Relaxed structures from a DFT study of the recoil ejection of Cl from the surface of Si(100)-(2×1), with one H on each dimer atom, then modified (added HCl: 3.4 per nm²)

They can include metastable forms, forms that only their symmetry keeps from distorting, and reference structures, such as a clean host or a free molecule. Many lattices were held, and may come from another functional. Learned potentials proposed many of the starting structures, and made any amorphous part.

A slab (4 Cl, 28 H and 56 Si atoms), relaxed in r2SCAN with the first 32 atoms held:
88
Lattice="10.8715 0 0 0 10.8715 0 0 0 26.4" pbc="T T F"
H 0.806 0.806 2.006
H 6.239 0.804 2
H 1.912 1.912 2.006
H 7.35 1.914 2
H 3.524 3.524 2.006
H 8.957 3.522 2
H 4.63 4.63 2.006
H 10.068 4.632 2
H 0.804 6.239 2
H 6.242 6.242 2.006
H 7.348 7.348 2.006
H 1.914 7.35 2
H 3.522 8.957 2
H 8.959 8.959 2.006
H 4.632 10.068 2
H 10.066 10.066 2.006
Si 0 0 2.928
Si 5.436 0 2.928
Si 2.718 2.718 2.928
Si 8.154 2.718 2.928
Si 0 5.436 2.928
Si 5.436 5.436 2.928
Si 2.718 8.154 2.928
Si 8.154 8.154 2.928
Si 4.077 1.359 4.287
Si 9.513 1.359 4.287
Si 1.359 4.077 4.287
Si 6.795 4.077 4.287
Si 4.077 6.795 4.287
Si 9.513 6.795 4.287
Si 1.359 9.513 4.287
Si 6.795 9.513 4.287
Si 8.156 -0.001 5.644
Si 5.438 2.712 5.643
Si 10.846 2.728 5.643
Si 2.721 5.433 5.637
Si 8.163 5.439 5.648
Si 5.436 8.166 5.648
Si 2.723 10.852 5.645
Si 0.007 8.151 5.65
Si 1.323 1.332 6.952
Si 6.795 1.35 7.008
Si 4.075 4.074 6.988
Si 9.502 4.085 7.04
Si 1.377 6.79 7.007
Si 6.823 6.827 6.989
Si 4.081 9.508 7.039
Si 9.518 9.516 7.004
Si 2.66 2.686 8.277
Si 5.458 5.466 8.302
Si 5.426 0.028 8.4
Si 10.868 0.001 8.369
Si 8.113 2.719 8.388
Si 0.023 5.45 8.381
Si 2.727 8.129 8.403
Si 8.163 8.189 8.382
Si 4.008 1.412 9.698
Si 9.494 1.36 9.717
Si 6.665 4.038 9.711
Si 1.399 4.058 9.699
Si 4.102 6.731 9.745
Si 9.584 6.871 9.714
Si 1.37 9.525 9.726
Si 6.791 9.536 9.762
H 8.782 6.032 10.628
H 7.484 4.803 10.674
Si 4.874 3.185 10.948
Si 0.037 2.692 11.025
Si 3.2 4.913 10.952
Si 5.708 7.87 11.029
Si 2.911 10.709 11.008
Si 8.032 0.151 11.089
Si 0.178 8.056 11.075
H 6.777 6.856 11.261
H 3.982 9.712 11.283
H 1.137 7.064 11.629
H 7.087 1.15 11.654
H 0.884 1.811 11.867
H 10.37 8.728 12.211
H 8.728 10.348 12.212
H 2.418 0.314 12.322
H 5.252 2.816 12.341
H 2.819 5.255 12.35
Cl 9.81 3.833 12.361
Si 5.128 8.357 13.254
Cl 3.146 8.099 13.694
Cl 5.632 10.26 13.814
Cl 6.173 7.064 14.448
